Relaxed surfaces of YScV18Nb18C38 (R-3)

Miller indices refer to the conventional cell with roughly a = 13.4 Å, c = 14.9 Å. A slab's termination, or an adsorbate's site, needn't be the most stable one. Unless it was free, the lattice is the bulk crystal's, which may come from another functional.

A (10-11) slab (76 C, 36 Nb, 2 Sc, 36 V and 2 Y atoms), relaxed in r2SCAN with the first 85 atoms held:
152
Lattice="9.2324 0 0 -0.5588 9.2154 0 0 0 33.8424" pbc="T T F"
Nb -0.097 7.623 11.879
C 5.611 4.4 11.999
V 1.964 1.067 12.097
C 7.03 6.96 12.151
Sc 3.499 3.717 12.323
C 9.2 0.475 12.496
V 5.033 6.367 12.549
C 1.386 3.034 12.647
Nb 6.536 9.027 12.767
C 3.004 5.804 12.984
V 8.624 2.447 13.077
C 4.454 8.35 13.101
Nb 0.921 5.086 13.278
C 6.605 1.868 13.451
V 2.417 7.766 13.542
C 8.065 4.414 13.604
Nb 4.518 1.197 13.751
V 6.051 3.834 14.026
C 0.447 7.159 13.966
C 2.445 0.541 14.096
Nb 7.575 6.465 14.207
C 4.053 3.256 14.448
V -0.094 9.192 14.444
C 5.474 5.816 14.562
Nb 1.976 2.603 14.746
C 7.046 8.578 14.765
C 9.111 1.895 15.049
V 3.46 5.252 14.982
Nb 4.952 7.889 15.187
V 7.049 1.391 15.434
C 1.464 4.65 15.379
C 2.905 7.219 15.548
Nb 8.615 3.944 15.698
C 5.098 0.757 15.863
V 0.962 6.602 15.919
C 6.522 3.305 16.025
Nb 3.023 0.086 16.192
C 8.136 5.907 16.307
V 4.518 2.695 16.442
C 0.475 8.67 16.511
Nb 5.995 5.324 16.671
C 2.521 2.141 16.846
Y 7.556 8.028 16.921
C 3.918 4.7 16.996
Nb 0.443 1.516 17.172
C 5.404 7.386 17.331
V 1.92 4.145 17.4
C 7.535 0.933 17.535
Nb 3.416 6.755 17.65
C -0.083 3.535 17.817
V 5.477 0.238 17.923
C 1.34 6.083 17.979
Nb 7.056 2.896 18.145
C 2.975 8.837 18.295
V 8.622 5.45 18.409
C 4.974 2.191 18.464
Nb 0.928 8.167 18.656
C 6.56 4.945 18.794
V 2.978 1.588 18.86
Nb 4.462 4.237 19.096
C 8.066 7.478 19.077
C 0.964 1.025 19.281
C 2.386 3.585 19.395
V 5.973 6.864 19.398
Nb 8.096 0.375 19.636
C 3.994 6.3 19.746
V 0.388 3.007 19.816
C 5.432 8.897 19.877
Nb 1.92 5.644 20.092
C 7.606 2.427 20.238
V 3.463 8.29 20.3
C -0.167 4.973 20.392
Nb 5.517 1.754 20.564
C 1.426 7.706 20.741
V 7.047 4.394 20.765
C 3.434 1.037 20.858
Nb 8.576 7.029 21.075
C 5.052 3.807 21.196
V 1.405 0.474 21.293
C 6.471 6.366 21.347
Sc 2.94 3.123 21.519
V 4.475 5.773 21.745
C 8.082 9.096 21.692
C 0.827 2.44 21.843
Nb 5.977 8.433 21.963
Y 7.98 8.538 7.489
C 2.818 2.977 7.791
C 5.908 8.127 8.141
Nb 0.951 2.203 8.168
C 8.082 1.45 8.251
V 2.291 4.684 8.507
Nb 4.039 7.526 8.631
C 0.432 4.14 8.671
C 1.936 6.681 8.687
V 6.1 0.809 8.916
C 4.089 0.221 9.073
Nb 7.626 3.431 9.097
C 5.553 2.775 9.251
V -0.072 6.025 9.425
V 3.58 2.25 9.499
C 7.148 5.502 9.529
Nb 1.485 8.703 9.519
C 8.601 8.028 9.716
Nb 5.167 4.804 10.006
C 1.511 1.607 10.055
V 6.64 7.38 10.139
C 2.951 4.206 10.22
Nb 8.678 0.832 10.414
C 4.577 6.905 10.523
C 6.55 0.279 10.683
V 0.881 3.535 10.759
C 8.159 2.972 11.04
Nb 2.521 6.245 10.954
C 0.381 5.557 11.208
V 3.975 8.922 11.212
Nb 6.084 2.339 11.434
C 1.975 8.319 11.505
C 3.995 1.628 11.657
V 7.61 4.99 11.683
V 8.062 1.837 22.14
C 2.442 5.214 22.18
C 3.902 7.738 22.336
Nb 0.357 4.5 22.413
C 6.06 1.277 22.636
V 1.899 7.134 22.646
C 7.512 3.861 22.79
Nb 3.914 0.595 22.896
V 5.574 3.28 23.087
C -0.119 6.554 23.165
C 1.31 9.132 23.34
Nb 6.985 6.029 23.489
C 3.491 2.631 23.635
Nb 1.273 2.006 23.831
C 4.94 5.231 23.827
V 8.492 8.577 23.889
C 6.483 8.031 24.119
C 8.521 1.315 24.309
Nb 4.404 7.373 24.302
V 6.529 0.784 24.426
V 2.874 4.567 24.394
C 0.895 4.033 24.589
Nb 8.059 3.383 24.732
C 2.364 6.611 24.799
V 0.297 6.026 24.942
C 4.48 0.16 25.119
C 6.018 2.689 25.181
Nb 1.838 8.506 25.241
V 4.164 2.155 25.347
C 7.594 5.319 25.498
C -0.073 7.896 25.567
Nb 5.553 4.616 25.69
C 3.628 3.859 26.055

A (10-11) slab (76 C, 36 Nb, 2 Sc, 36 V and 2 Y atoms), relaxed in r2SCAN with the first 82 atoms held:
152
Lattice="9.2324 0 0 -0.5588 9.2154 0 0 0 33.5329" pbc="T T F"
C 3.993 1.631 11.838
Nb -0.097 7.623 12.055
C 5.611 4.4 12.175
V 1.964 1.067 12.273
C 7.03 6.96 12.326
Sc 3.499 3.717 12.499
C 9.2 0.475 12.671
V 5.033 6.367 12.725
C 1.386 3.034 12.822
Nb 6.536 9.027 12.943
C 3.004 5.804 13.16
V 8.624 2.447 13.253
C 4.454 8.35 13.277
Nb 0.921 5.086 13.454
C 6.605 1.868 13.626
V 2.417 7.766 13.718
C 8.065 4.414 13.78
Nb 4.518 1.197 13.926
C 0.447 7.159 14.141
V 6.051 3.834 14.202
C 2.445 0.541 14.272
Nb 7.575 6.465 14.383
C 4.053 3.256 14.623
V -0.094 9.192 14.62
C 5.474 5.816 14.738
Nb 1.976 2.603 14.922
C 7.046 8.578 14.941
C 9.111 1.895 15.224
V 3.46 5.252 15.158
Nb 4.952 7.889 15.363
V 7.049 1.391 15.61
C 1.464 4.65 15.554
C 2.905 7.219 15.724
Nb 8.615 3.944 15.873
C 5.098 0.757 16.039
V 0.962 6.602 16.095
C 6.522 3.305 16.201
Nb 3.023 0.086 16.368
C 8.136 5.907 16.483
V 4.518 2.695 16.618
C 0.475 8.67 16.687
Nb 5.995 5.324 16.846
C 2.521 2.141 17.022
Y 7.556 8.028 17.097
C 3.918 4.7 17.172
Nb 0.443 1.516 17.347
C 5.404 7.386 17.507
V 1.92 4.145 17.576
C 7.535 0.933 17.711
Nb 3.416 6.755 17.826
C -0.083 3.535 17.993
V 5.477 0.238 18.099
C 1.34 6.083 18.155
Nb 7.056 2.896 18.32
C 2.975 8.837 18.47
C 4.974 2.191 18.639
V 8.622 5.45 18.584
Nb 0.928 8.167 18.831
V 2.978 1.588 19.036
C 6.56 4.945 18.969
Nb 4.462 4.237 19.272
C 8.066 7.478 19.253
C 0.964 1.025 19.456
C 2.386 3.585 19.57
V 5.973 6.864 19.574
Nb 8.096 0.375 19.811
C 3.994 6.3 19.922
V 0.388 3.007 19.992
C 5.432 8.897 20.053
Nb 1.92 5.644 20.267
C 7.606 2.427 20.414
V 3.463 8.29 20.476
C -0.167 4.973 20.567
Nb 5.517 1.754 20.74
V 7.047 4.394 20.941
C 1.426 7.706 20.917
C 3.434 1.037 21.034
Nb 8.576 7.029 21.251
C 5.052 3.807 21.371
V 1.405 0.474 21.469
C 6.471 6.366 21.523
Sc 2.94 3.123 21.695
Y 8.106 8.639 7.634
Nb 6.288 6.024 7.806
C 2.9 2.879 7.993
C 4.427 5.413 8.028
C 5.967 8 8.217
Nb 0.999 2.279 8.345
C 8.093 1.468 8.436
V 2.504 4.726 8.633
C 0.451 4.171 8.786
Nb 3.95 7.405 8.84
C 1.886 6.705 8.95
V 6.077 0.751 9.074
C 4.082 0.237 9.227
Nb 7.633 3.413 9.225
C 5.562 2.723 9.428
V 0.016 6.034 9.521
V 3.588 2.157 9.675
C 7.112 5.527 9.673
Nb 1.491 8.739 9.719
C 8.606 8.068 9.89
Nb 5.057 4.756 10.09
C 1.511 1.633 10.238
V 6.677 7.445 10.348
C 2.948 4.216 10.405
Nb 8.685 0.879 10.593
C 4.55 6.907 10.737
C 6.55 0.258 10.834
V 0.912 3.593 10.907
C 8.147 3 11.189
Nb 2.489 6.26 11.168
C 0.382 5.563 11.359
V 3.97 8.911 11.4
Nb 6.076 2.338 11.604
V 7.56 5.028 11.72
C 1.971 8.328 11.693
V 4.513 5.803 21.847
C 8.09 9.092 21.869
C 0.841 2.427 22.06
Nb 6.002 8.409 22.079
V 8.082 1.803 22.329
C 2.432 5.215 22.354
C 3.921 7.751 22.483
Nb 0.305 4.48 22.584
C 6.091 1.251 22.784
V 1.897 7.201 22.802
C 7.477 3.857 23.008
Nb 3.954 0.589 23.068
C -0.114 6.548 23.318
V 5.432 3.462 23.415
C 1.339 9.135 23.514
Nb 6.985 5.968 23.726
C 3.536 2.648 23.9
C 4.902 5.263 23.971
Nb 1.302 2.038 24.056
V 8.558 8.557 24.057
V 2.849 4.791 24.151
C 6.511 8.011 24.303
Nb 4.456 7.326 24.44
C 8.54 1.325 24.471
V 6.598 0.743 24.552
C 0.974 4.06 24.725
Nb 7.992 3.404 24.944
C 2.435 6.6 24.93
V 0.329 6 25.09
C 4.547 0.164 25.26
C 6.011 2.606 25.299
Nb 1.876 8.493 25.406
V 4.307 1.991 25.548
C 7.849 5.379 25.581
C -0.028 7.951 25.727

A (01-12) slab (76 C, 36 Nb, 2 Sc, 36 V and 2 Y atoms), relaxed in r2SCAN with the first 56 atoms held:
152
Lattice="9.2324 0 0 0 13.4458 0 0 0 27.7662" pbc="T T F"
V 3.038 3.563 11.647
Nb 7.653 10.293 11.605
C 5.035 4.243 11.731
Nb 7.113 4.922 11.921
C 0.526 10.962 11.861
V 2.523 11.667 11.976
C 4.552 12.376 12.044
C 0.021 5.596 12.055
V 2.079 6.368 12.247
Nb 6.635 13.1 12.32
C 4.022 7.072 12.398
C 8.723 0.368 12.541
V 1.505 1.08 12.631
Nb 6.069 7.808 12.593
C 3.503 1.79 12.719
C 8.163 8.599 12.757
Nb 5.58 2.47 12.947
V 1.024 9.266 12.942
C 3.003 9.916 13.074
C 7.677 3.193 13.21
V 0.507 3.825 13.274
Nb 5.077 10.631 13.271
C 2.458 4.581 13.395
C 7.164 11.325 13.51
Nb 4.533 5.295 13.614
V 9.183 12.003 13.634
C 1.945 12.726 13.722
C 6.522 5.974 13.813
Sc 4.057 0 13.953
Y 8.674 6.723 13.953
C 1.593 7.472 14.092
C 6.17 0.72 14.184
V 8.165 1.443 14.271
Nb 3.582 8.15 14.292
C 0.951 2.12 14.395
C 5.657 8.865 14.511
Nb 3.038 2.815 14.635
V 7.608 9.621 14.631
C 0.437 10.253 14.695
C 5.111 3.53 14.832
V 7.091 4.18 14.964
Nb 2.535 10.976 14.959
C 9.184 4.847 15.149
C 4.612 11.656 15.187
Nb 2.046 5.638 15.313
V 6.609 12.366 15.275
C 8.624 13.078 15.364
C 4.093 6.374 15.508
Nb 1.48 0.345 15.586
V 6.035 7.078 15.659
C 3.563 1.07 15.862
V 5.592 1.779 15.93
C 8.093 7.85 15.851
C 7.589 2.484 16.045
Nb 1.002 8.524 15.985
C 3.079 9.202 16.175
Y 0.033 0.055 7.376
Sc 4.825 6.746 7.623
C 2.237 0.63 7.776
C 6.84 7.354 7.926
C 6.296 2.033 8.126
C 1.484 8.762 8.099
Nb 4.22 1.361 8.206
V 8.674 8.031 8.264
C 0.956 3.503 8.417
Nb 3.646 9.556 8.522
C 5.685 10.3 8.511
V 8.108 2.748 8.582
C 0.389 11.722 8.704
Nb 3.054 4.281 8.814
C 5.16 5.002 8.779
V 7.527 10.945 8.875
C 9.145 6.447 9.097
Nb 2.541 12.495 9.109
V 7.057 5.804 9.156
C 4.655 13.155 9.216
C 8.634 1.116 9.428
Nb 2.015 7.172 9.358
V 6.57 0.501 9.502
C 4.135 7.833 9.469
Nb 1.5 1.848 9.592
V 6.133 8.586 9.622
C 8.124 9.249 9.734
C 3.628 2.534 9.828
Nb 0.956 10.007 9.843
V 5.599 3.383 9.919
C 7.609 3.894 10.028
Nb 0.436 4.674 10.184
C 3.107 10.609 10.162
V 5.094 11.473 10.264
C 7.087 12.073 10.366
C 2.579 5.318 10.489
V 4.546 6.126 10.629
Nb 9.17 12.807 10.645
C 6.579 6.752 10.743
C 2.061 0.023 10.865
V 4.027 0.722 11.044
Nb 8.701 7.501 11.003
C 6.085 1.43 11.094
C 1.562 8.149 11.17
V 3.536 8.815 11.326
Nb 8.21 2.146 11.377
C 5.56 9.57 11.408
C 1.032 2.848 11.523
Nb 0.472 3.153 16.274
V 5.143 9.943 16.266
C 7.077 10.616 16.407
C 2.555 3.87 16.473
V 4.576 4.597 16.526
Nb 9.116 11.285 16.49
C 6.558 5.283 16.72
C 2.031 12.007 16.8
Nb 8.647 5.955 16.912
V 4.112 12.722 16.877
C 6.067 13.437 17.071
C 1.54 6.694 17.18
Nb 8.191 0.655 17.298
V 3.559 7.308 17.314
C 5.525 8.145 17.415
C 1.03 1.377 17.537
V 3.036 1.961 17.662
Nb 7.673 8.791 17.742
C 4.995 2.819 17.755
C 0.492 9.54 17.877
V 2.441 10.114 18.007
Nb 7.121 3.455 18.058
C 4.497 10.92 18.068
C 9.205 4.197 18.163
V 1.925 4.964 18.381
C 3.976 5.61 18.396
Nb 6.636 11.647 18.407
V 1.511 12.925 18.373
Nb 6.074 6.265 18.481
C 8.741 12.315 18.451
C 3.453 0.302 18.677
C 8.175 7.014 18.825
V 1.119 7.606 18.806
Nb 5.65 0.935 18.875
V 0.541 2.519 19.006
C 3 8.455 19.013
C 7.763 1.766 19.079
Nb 4.986 9.183 19.062
V 9.215 10.729 19.316
C 2.419 3.176 19.36
Nb 4.421 3.941 19.379
C 7.205 9.979 19.491
V 8.601 5.424 19.647
C 1.825 11.387 19.668
Nb 3.868 12.085 19.693
C 6.602 4.703 19.778
C 1.238 6.036 19.872
C 5.759 12.788 20.076
